Relaxed structures from a DFT study of F on O's site in amorphous InGaZnO4 of low density (4.75 g/cm³)

They can include metastable forms and reference structures, such as a clean host or a free molecule. Learned potentials proposed many of the starting structures, and made any amorphous part.

A periodic cell (FGa24In24O95Zn24, charge +1), relaxed in r2SCAN:
168
Lattice="13.7735 0 0 0 13.7735 0 0 0 13.7735" pbc="T T T"
O 8.635 8.427 0.021
O 3.479 9.772 0.134
O 0.899 12.266 0.141
Ga 13.141 1.492 0.167
O 11.935 0.127 0.314
O 8.612 2.185 0.444
O 2.578 7.035 0.351
O 5.712 7.751 0.412
O 5.418 2.811 0.608
Ga 2.735 5.194 0.64
O 9.874 5.368 0.617
Ga 1.88 10.778 0.636
In 10.579 8.934 0.679
Ga 7.486 7.149 0.837
Zn 12.556 12.108 0.793
Zn 4.745 1.03 0.871
O 3.014 0.285 1.014
O 6.798 10.861 0.988
Zn 7.006 12.715 1.01
O 12.39 4.883 1.328
O 7.274 5.352 1.508
In 4.029 7.782 1.657
O 8.776 13.358 1.778
O 13.369 2.093 1.895
O 4.102 5.37 1.944
Zn 5.631 4.176 1.976
Ga 13.697 3.885 2.094
O 1.585 4.576 2.101
Ga 10.92 5.777 2.071
O 6.095 0.359 2.184
O 11.074 7.56 2.295
O 9.829 10.065 2.306
O 2.341 11.366 2.322
In 8 1.423 2.363
Zn 7.689 9.969 2.406
O 7.67 8.002 2.605
O 11.917 12.501 2.621
O 4.87 9.483 2.839
In 2.387 13.552 2.893
Zn 12.702 0.424 2.969
In 9.943 12.046 2.986
O 7.078 3.152 3.097
Zn 8.14 4.817 3.233
Ga 3.779 10.873 3.315
O 10.095 4.877 3.488
O 3.137 7.471 3.503
Zn 10.062 8.525 3.516
O 3.706 1.402 3.684
In 2.687 5.466 3.666
O 0.624 0.019 3.815
Ga 5.237 0.348 3.82
F 13.076 4.151 3.891
O 4.143 12.603 3.947
O 8.056 11.052 4.049
O 9.408 2.033 4.24
Ga 7.527 7.546 4.397
In 11.091 3.413 4.524
O 7.022 5.828 4.513
O 12.056 1.38 4.676
O 4.009 4.158 4.655
In 4.412 8.571 4.736
O 6.763 0.561 4.795
Zn 7.551 2.399 4.924
O 9.752 12.918 4.942
Ga 3.262 2.529 5.093
O 9.109 8.249 5.066
O 3.359 10.311 5.074
Zn 7.761 12.74 5.053
Ga 10.398 0.761 5.278
O 1.434 2.632 5.379
O 1.451 5.746 5.366
O 6.48 8.679 5.566
In 0.368 0.823 5.697
In 5.565 4.97 5.769
In 8.252 9.996 5.907
Zn 3.238 11.982 5.926
In 0.313 4.234 6.119
O 4.448 6.996 6.057
O 6.76 3.364 6.245
O 12.014 3.836 6.343
O 1.932 13.376 6.394
O 4.033 1.736 6.547
Zn 2.705 6.419 6.648
O 7.385 11.793 6.733
O 10.248 1.526 6.986
Zn 5.768 2.124 7.281
O 4.319 12.747 7.385
Ga 3.147 0.434 7.511
O 13.347 1.566 7.52
In 5.861 7.756 7.466
Ga 11.733 2.483 7.632
O 3.485 4.841 7.67
O 6.032 5.578 7.701
O 9.331 9.868 7.682
O 6.855 0.623 7.807
Ga 6.094 12.729 7.772
Zn 8.709 0.92 7.99
O 0.657 4.255 8.218
O 2.155 7.155 8.395
O 7.664 7.508 8.413
In 8.572 11.405 8.809
Zn 0.882 2.216 8.865
Ga 2.116 5.248 8.929
O 4.949 8.969 8.85
O 2.456 1.151 9.026
O 5.588 2.961 9.039
Ga 7.371 5.777 8.974
Ga 4.805 4.628 9.052
Zn 9.08 8.545 9.107
O 9.481 13.179 9.077
O 12.617 6.83 9.234
O 11.488 3.201 9.324
O 6.558 11.821 9.276
O 8.856 4.991 9.514
Zn 3.427 8.176 9.64
In 13.065 4.817 9.845
In 0.548 7.895 9.754
O 8.39 1.818 9.861
Zn 9.646 3.367 10.149
Ga 6.514 1.943 10.216
O 3.28 4.436 10.185
O 5.942 5.667 10.203
In 6.096 10.063 10.241
O 8.282 9.969 10.368
O 5.425 0.462 10.542
O 1.155 5.894 10.535
Ga 9.334 0.317 10.629
Zn 3.49 1.059 10.614
O 0.224 2.891 10.603
O 2.017 9.082 10.605
O 9.574 7.588 10.785
Zn 12.318 2.098 10.988
O 12.981 9.039 11.003
In 11.616 7.427 11.066
O 10.939 0.893 11.241
Zn 8.938 5.795 11.31
O 3.633 7.131 11.405
O 11.983 5.415 11.488
Ga 2.743 5.446 11.637
O 6.311 8.629 11.777
O 6.543 2.813 11.903
Zn 8.347 8.727 11.919
O 5.349 11.19 11.857
Ga 5.048 12.981 11.894
O 3.193 13.249 11.909
O 9.559 4.009 12.04
O 3.456 2.283 12.093
Zn 1.58 2.836 12.085
In 5.617 6.613 12.073
O 8.628 0.082 12.298
In 2.401 8.468 12.569
Ga 4.87 3.264 12.668
O 7.55 6.054 12.73
O 4.353 5.027 12.836
Ga 12.962 9.396 12.816
O 0.848 1.23 12.939
Zn 7.224 1.284 12.935
O 11.955 2.589 13.023
O 1.754 4.564 12.976
O 11.818 7.91 13.137
In 11.384 4.571 13.195
In 10.26 1.016 13.292
Ga 2.03 13.617 13.275
O 5.914 13.688 13.384
In 5.604 9.847 13.461
O 0.847 9.439 13.614
In 8.193 4.232 13.67
O 11.871 10.538 13.752

A periodic cell (FGa24In24O95Zn24, charge +1), relaxed in HSE06:
168
Lattice="13.7735 0 0 0 13.7735 0 0 0 13.7735" pbc="T T T"
O 8.654 8.416 0.026
O 3.469 9.8 0.106
O 0.894 12.256 0.111
Ga 13.13 1.49 0.166
O 11.913 0.139 0.28
O 8.615 2.195 0.438
O 2.583 7.053 0.363
O 5.707 7.761 0.422
O 5.391 2.804 0.591
O 9.906 5.353 0.623
Ga 1.865 10.778 0.626
Ga 2.694 5.218 0.667
In 10.589 8.924 0.687
Ga 7.477 7.164 0.839
Zn 12.513 12.117 0.77
Zn 4.725 1.019 0.854
O 2.987 0.284 1.023
O 6.79 10.842 0.987
Zn 6.986 12.698 1.015
O 12.409 4.89 1.321
O 7.288 5.356 1.493
In 4.038 7.758 1.669
O 8.738 13.348 1.827
O 13.364 2.092 1.888
Zn 5.638 4.185 1.924
O 4.084 5.358 1.938
Ga 13.688 3.878 2.104
O 1.565 4.592 2.121
Ga 10.944 5.772 2.078
O 6.064 0.355 2.173
In 7.963 1.413 2.336
O 11.087 7.556 2.298
O 9.861 10.071 2.313
O 2.302 11.364 2.319
Zn 7.725 9.97 2.395
O 7.656 8.006 2.604
O 11.899 12.527 2.603
O 4.811 9.479 2.842
In 2.381 13.553 2.899
Zn 12.711 0.427 3.005
In 9.945 12.054 3.001
O 7.104 3.144 3.073
Zn 8.151 4.816 3.227
Ga 3.722 10.864 3.322
O 10.115 4.873 3.487
O 3.164 7.438 3.513
Zn 10.121 8.549 3.538
O 3.696 1.391 3.711
In 2.678 5.456 3.682
O 0.638 0.034 3.841
Ga 5.219 0.329 3.812
F 13.061 4.137 3.89
O 4.113 12.592 3.937
O 8.088 11.042 4.053
O 9.426 2.056 4.288
Ga 7.539 7.552 4.392
O 7.035 5.835 4.507
In 11.084 3.421 4.553
O 12.062 1.383 4.701
O 3.99 4.164 4.683
In 4.407 8.576 4.737
O 6.76 0.543 4.758
Zn 7.543 2.38 4.907
O 9.764 12.933 4.944
Ga 3.262 2.524 5.115
O 9.117 8.256 5.056
O 3.329 10.294 5.08
Zn 7.775 12.735 5.054
Ga 10.407 0.77 5.299
O 1.433 2.631 5.415
O 1.444 5.741 5.375
O 6.484 8.676 5.557
In 0.374 0.824 5.72
In 5.576 4.979 5.745
In 8.254 9.991 5.901
Zn 3.201 11.949 5.961
In 0.321 4.236 6.145
O 4.448 7.02 6.064
O 6.722 3.351 6.207
O 12.027 3.833 6.352
O 1.907 13.355 6.427
O 4.019 1.721 6.566
Zn 2.703 6.436 6.655
O 7.372 11.774 6.718
O 10.263 1.511 7.014
Zn 5.766 2.119 7.282
O 4.313 12.729 7.389
Ga 3.14 0.413 7.521
O 13.348 1.563 7.532
In 5.865 7.757 7.46
Ga 11.74 2.483 7.643
O 3.48 4.87 7.685
O 6.033 5.578 7.671
O 9.332 9.878 7.667
O 6.858 0.603 7.774
Ga 6.092 12.713 7.761
Zn 8.711 0.898 8.01
O 0.664 4.268 8.232
O 2.14 7.173 8.401
O 7.687 7.491 8.352
In 8.569 11.387 8.804
Zn 0.885 2.211 8.879
Ga 2.12 5.268 8.944
Ga 7.377 5.773 8.931
O 4.976 8.948 8.867
O 2.453 1.132 9.032
O 5.606 2.977 9.034
Ga 4.81 4.639 9.043
Zn 9.081 8.533 9.085
O 9.467 13.152 9.098
O 12.628 6.83 9.248
O 11.497 3.215 9.326
O 6.561 11.793 9.254
O 8.839 4.977 9.502
Zn 3.418 8.194 9.639
In 0.547 7.899 9.762
O 8.382 1.8 9.867
In 13.084 4.828 9.857
Zn 9.639 3.362 10.143
Ga 6.505 1.944 10.214
O 3.297 4.464 10.185
O 5.951 5.705 10.162
In 6.103 10.059 10.25
O 8.277 9.951 10.348
O 5.43 0.455 10.54
O 1.17 5.907 10.545
Ga 9.332 0.305 10.635
Zn 3.489 1.039 10.62
O 0.229 2.904 10.608
O 2.006 9.08 10.616
O 9.589 7.582 10.774
Zn 12.318 2.113 10.979
O 12.971 9.036 10.999
In 11.62 7.426 11.068
O 10.928 0.917 11.224
Zn 8.932 5.79 11.289
O 3.643 7.155 11.422
O 12.01 5.425 11.499
Ga 2.779 5.462 11.645
O 6.32 8.635 11.793
O 6.534 2.801 11.893
Zn 8.358 8.715 11.916
O 5.362 11.187 11.854
Ga 5.052 12.975 11.892
O 3.201 13.251 11.927
O 9.574 4.02 12.038
In 5.635 6.616 12.045
O 3.456 2.296 12.071
Zn 1.583 2.844 12.097
O 8.645 0.09 12.309
In 2.405 8.48 12.574
Ga 4.867 3.271 12.652
O 7.554 6.051 12.719
O 4.394 5.04 12.799
Ga 12.958 9.396 12.809
Zn 7.225 1.286 12.928
O 0.845 1.238 12.953
O 11.951 2.599 13.025
O 1.788 4.578 12.98
O 11.814 7.917 13.131
In 11.405 4.582 13.192
In 10.265 1.057 13.262
Ga 2.017 13.614 13.275
O 5.918 13.684 13.377
In 5.589 9.847 13.462
O 0.841 9.432 13.608
In 8.233 4.254 13.672
O 11.859 10.528 13.744

A periodic cell (FGa24In24O95Zn24, charge -1), relaxed in r2SCAN:
168
Lattice="13.7735 0 0 0 13.7735 0 0 0 13.7735" pbc="T T T"
O 8.664 8.468 0.011
O 3.492 9.784 0.07
O 0.927 12.247 0.13
Ga 13.124 1.553 0.209
O 11.968 0.137 0.306
O 8.578 2.168 0.367
O 2.553 7.034 0.357
O 5.73 7.76 0.4
O 5.416 2.793 0.547
Ga 1.909 10.754 0.605
Ga 2.546 5.197 0.706
O 9.857 5.395 0.665
In 10.62 8.957 0.675
Ga 7.521 7.165 0.81
Zn 12.667 12.117 0.763
Zn 4.808 1.024 0.914
Zn 7.062 12.734 0.932
O 3.107 0.206 1.006
O 6.798 10.886 0.987
O 7.21 5.375 1.45
O 12.295 4.883 1.473
O 8.94 13.403 1.52
In 4.07 7.66 1.661
Zn 5.574 4.165 1.923
O 4.009 5.323 1.904
O 13.364 2.056 1.966
O 1.448 4.593 2.137
O 6.223 0.334 2.229
Ga 10.824 5.782 2.204
In 8.061 1.488 2.316
Ga 13.544 3.85 2.295
O 11.101 7.6 2.271
O 9.836 10.11 2.287
O 2.359 11.313 2.295
Zn 7.735 10.01 2.389
O 7.718 8.034 2.585
O 11.986 12.453 2.569
O 4.868 9.424 2.812
In 2.426 13.521 2.869
Zn 12.754 0.378 3.029
O 6.978 3.187 3.035
In 10.008 12.094 2.971
Zn 8.015 4.86 3.231
Ga 3.8 10.836 3.283
O 3.147 7.415 3.504
Zn 10.021 8.505 3.471
O 3.74 1.379 3.658
O 9.837 5.275 3.661
In 2.593 5.433 3.692
Ga 5.267 0.325 3.836
O 0.704 13.697 3.818
O 4.179 12.567 3.902
F 13.148 4.231 4.046
O 8.066 11.13 4.026
O 9.215 1.925 4.051
O 6.788 5.927 4.43
Ga 7.506 7.569 4.379
O 3.942 4.135 4.635
In 4.412 8.548 4.722
O 12.199 1.093 4.779
O 9.779 13.067 4.838
Zn 7.528 2.417 4.864
O 6.634 0.558 4.99
O 3.37 10.3 5.048
Zn 7.849 12.86 5.04
Ga 10.427 0.995 5.127
Ga 3.231 2.488 5.073
O 9.086 8.288 5.053
O 1.418 2.571 5.395
O 1.432 5.727 5.419
O 6.478 8.736 5.559
In 0.321 0.753 5.706
In 5.461 4.986 5.775
In 10.071 4.991 5.91
In 8.245 10.064 5.877
Zn 3.254 11.983 5.889
In 0.24 4.178 6.095
O 4.42 7.05 6.109
O 6.696 3.385 6.161
O 1.924 13.323 6.415
O 4.016 1.722 6.537
O 12.009 4.001 6.567
Zn 2.682 6.423 6.654
O 7.467 11.897 6.733
O 10.201 1.624 6.913
Zn 5.777 2.105 7.204
O 4.356 12.753 7.346
Ga 3.141 0.415 7.499
O 13.323 1.561 7.542
In 5.897 7.781 7.454
Ga 11.718 2.507 7.622
O 3.58 4.861 7.637
O 6.117 5.613 7.649
O 9.347 9.929 7.651
Ga 6.125 12.777 7.755
O 6.866 0.682 7.974
Zn 8.763 0.963 7.986
O 0.731 4.226 8.23
O 2.196 7.135 8.413
O 7.73 7.551 8.36
In 8.609 11.47 8.794
Zn 0.86 2.184 8.854
Ga 2.175 5.204 8.916
Ga 7.464 5.81 8.909
O 4.99 8.974 8.863
O 2.446 1.113 9.017
O 5.638 2.977 8.966
Ga 4.895 4.653 9.022
Zn 9.112 8.607 9.086
O 9.544 13.229 9.105
O 12.66 6.775 9.223
O 6.579 11.819 9.236
O 11.482 3.119 9.398
O 8.932 5.025 9.495
Zn 3.465 8.168 9.638
In 0.591 7.831 9.76
O 8.433 1.835 9.884
In 13.108 4.753 9.865
Ga 6.519 1.87 10.097
O 6.031 5.72 10.142
Zn 9.666 3.386 10.196
O 3.376 4.452 10.154
In 6.138 10.083 10.238
O 8.328 10.015 10.356
O 5.392 0.433 10.515
O 1.22 5.856 10.545
Zn 3.465 1.046 10.607
O 0.228 2.834 10.598
O 2.036 9.066 10.591
Ga 9.356 0.354 10.674
O 9.611 7.63 10.753
In 11.648 7.401 11.038
O 13.005 9.025 10.959
Zn 12.257 2.121 11.101
Zn 8.978 5.833 11.296
O 3.681 7.144 11.405
O 10.868 0.907 11.496
O 12.03 5.419 11.512
Ga 2.839 5.421 11.637
O 6.51 2.766 11.794
O 6.36 8.648 11.771
Zn 8.393 8.756 11.906
O 5.384 11.198 11.855
Ga 5.041 12.981 11.893
O 3.186 13.226 11.904
In 5.679 6.615 12.028
O 3.419 2.282 12.064
Zn 1.523 2.814 12.101
O 9.591 4.086 12.056
O 8.495 13.709 12.245
Ga 4.868 3.237 12.601
In 2.42 8.45 12.554
O 4.456 5.018 12.732
O 7.604 6.101 12.711
Ga 12.973 9.405 12.769
Zn 7.197 1.302 12.857
O 0.874 1.221 13.032
O 12.254 2.79 12.986
O 1.804 4.554 12.951
O 11.828 7.931 13.104
In 11.417 4.627 13.268
Ga 2.056 13.62 13.29
O 5.904 13.695 13.385
In 10.062 0.578 13.519
In 5.614 9.845 13.462
O 0.855 9.431 13.579
In 8.225 4.256 13.675
O 11.895 10.57 13.699

A periodic cell (FGa24In24O95Zn24, charge -1), relaxed in HSE06:
168
Lattice="13.7735 0 0 0 13.7735 0 0 0 13.7735" pbc="T T T"
O 8.681 8.46 0.008
O 3.483 9.829 0.031
O 0.921 12.245 0.107
Ga 13.112 1.558 0.214
O 11.951 0.15 0.297
O 8.582 2.182 0.368
O 2.565 7.056 0.378
O 5.727 7.774 0.411
O 5.385 2.783 0.533
Ga 1.896 10.759 0.594
Ga 2.525 5.222 0.729
O 9.892 5.387 0.657
In 10.628 8.958 0.671
Zn 12.651 12.123 0.742
Ga 7.514 7.182 0.807
Zn 4.801 1.009 0.909
Zn 7.062 12.728 0.926
O 3.086 0.209 1.019
O 6.791 10.879 0.977
O 7.232 5.383 1.43
O 12.316 4.898 1.47
O 8.942 13.409 1.522
In 4.092 7.621 1.682
Zn 5.591 4.165 1.882
O 4.007 5.314 1.902
O 13.351 2.068 1.964
O 6.223 0.337 2.224
O 1.443 4.609 2.157
Ga 10.844 5.794 2.198
In 8.066 1.487 2.307
Ga 13.542 3.855 2.305
O 11.111 7.613 2.265
O 9.855 10.126 2.277
O 2.324 11.31 2.291
Zn 7.752 10.016 2.376
O 7.707 8.042 2.581
O 11.988 12.464 2.555
O 4.817 9.416 2.818
In 2.425 13.521 2.879
O 7 3.19 3.012
In 10.024 12.104 2.966
Zn 12.767 0.377 3.052
Zn 8.034 4.865 3.221
Ga 3.751 10.825 3.285
O 3.178 7.38 3.52
Zn 10.059 8.54 3.477
O 9.857 5.283 3.647
O 3.738 1.365 3.686
In 2.591 5.422 3.713
Ga 5.259 0.301 3.824
O 0.723 13.721 3.838
O 4.16 12.553 3.882
O 9.205 1.896 4.047
O 8.082 11.114 4.026
F 13.16 4.22 4.056
O 6.812 5.934 4.428
Ga 7.516 7.581 4.371
O 3.929 4.137 4.668
In 4.406 8.553 4.727
O 12.198 1.068 4.802
Zn 7.499 2.389 4.841
O 9.787 13.059 4.826
O 6.629 0.53 4.966
O 9.092 8.302 5.039
Zn 7.857 12.842 5.037
Ga 10.424 0.988 5.133
Ga 3.232 2.479 5.097
O 3.341 10.285 5.051
O 1.421 2.564 5.436
O 1.433 5.722 5.431
O 6.479 8.732 5.554
In 0.317 0.751 5.727
In 5.484 4.992 5.749
In 10.142 5.098 5.92
In 8.245 10.06 5.87
Zn 3.217 11.949 5.924
O 6.674 3.372 6.134
In 0.255 4.18 6.12
O 4.425 7.066 6.112
O 1.901 13.304 6.44
O 4.005 1.706 6.56
O 12.034 3.995 6.581
Zn 2.687 6.433 6.666
O 7.458 11.88 6.724
O 10.203 1.611 6.919
Zn 5.773 2.108 7.213
O 4.347 12.736 7.349
In 5.897 7.78 7.45
Ga 3.13 0.394 7.508
O 13.314 1.542 7.558
Ga 11.719 2.503 7.624
O 6.112 5.613 7.623
O 9.345 9.935 7.637
O 3.567 4.884 7.659
Ga 6.121 12.764 7.745
O 6.862 0.666 7.952
Zn 8.766 0.942 8.002
O 0.734 4.232 8.25
O 7.738 7.538 8.319
O 2.18 7.149 8.422
In 8.6 11.453 8.787
Zn 0.85 2.172 8.87
Ga 2.172 5.218 8.933
Ga 7.457 5.807 8.877
O 5.007 8.954 8.877
O 2.434 1.09 9.022
O 5.652 2.991 8.969
Ga 4.889 4.659 9.018
Zn 9.11 8.596 9.065
O 9.525 13.202 9.125
O 12.669 6.772 9.239
O 6.577 11.792 9.213
O 11.478 3.118 9.398
O 8.905 5.012 9.482
Zn 3.455 8.18 9.643
In 0.59 7.831 9.77
O 8.423 1.816 9.89
In 13.119 4.758 9.878
Ga 6.51 1.871 10.102
O 6.025 5.753 10.108
Zn 9.653 3.382 10.186
O 3.383 4.477 10.16
In 6.139 10.08 10.243
O 8.317 9.998 10.335
O 5.393 0.428 10.514
Zn 3.459 1.028 10.611
O 0.22 2.843 10.608
O 1.227 5.866 10.556
O 2.025 9.058 10.607
Ga 9.349 0.34 10.684
O 9.626 7.626 10.74
In 11.653 7.403 11.039
O 12.997 9.024 10.951
Zn 12.243 2.124 11.1
Zn 8.978 5.831 11.275
O 3.687 7.162 11.427
O 10.856 0.902 11.497
O 12.051 5.431 11.521
Ga 2.861 5.436 11.647
O 6.497 2.755 11.79
O 6.359 8.655 11.783
O 5.393 11.199 11.848
Zn 8.397 8.744 11.899
Ga 5.041 12.978 11.892
O 3.19 13.23 11.923
O 3.412 2.298 12.039
O 9.602 4.098 12.049
In 5.691 6.618 12.004
Zn 1.519 2.827 12.115
O 8.496 13.713 12.259
Ga 4.86 3.239 12.589
In 2.427 8.461 12.566
O 4.49 5.027 12.705
O 7.605 6.104 12.696
Ga 12.972 9.409 12.759
Zn 7.193 1.311 12.868
O 12.245 2.792 12.989
O 1.833 4.571 12.962
O 0.871 1.233 13.053
O 11.826 7.943 13.094
In 11.441 4.633 13.264
Ga 2.045 13.625 13.296
O 5.903 13.691 13.38
In 10.054 0.584 13.515
In 5.598 9.851 13.46
O 0.85 9.428 13.572
In 8.266 4.28 13.672
O 11.887 10.567 13.684
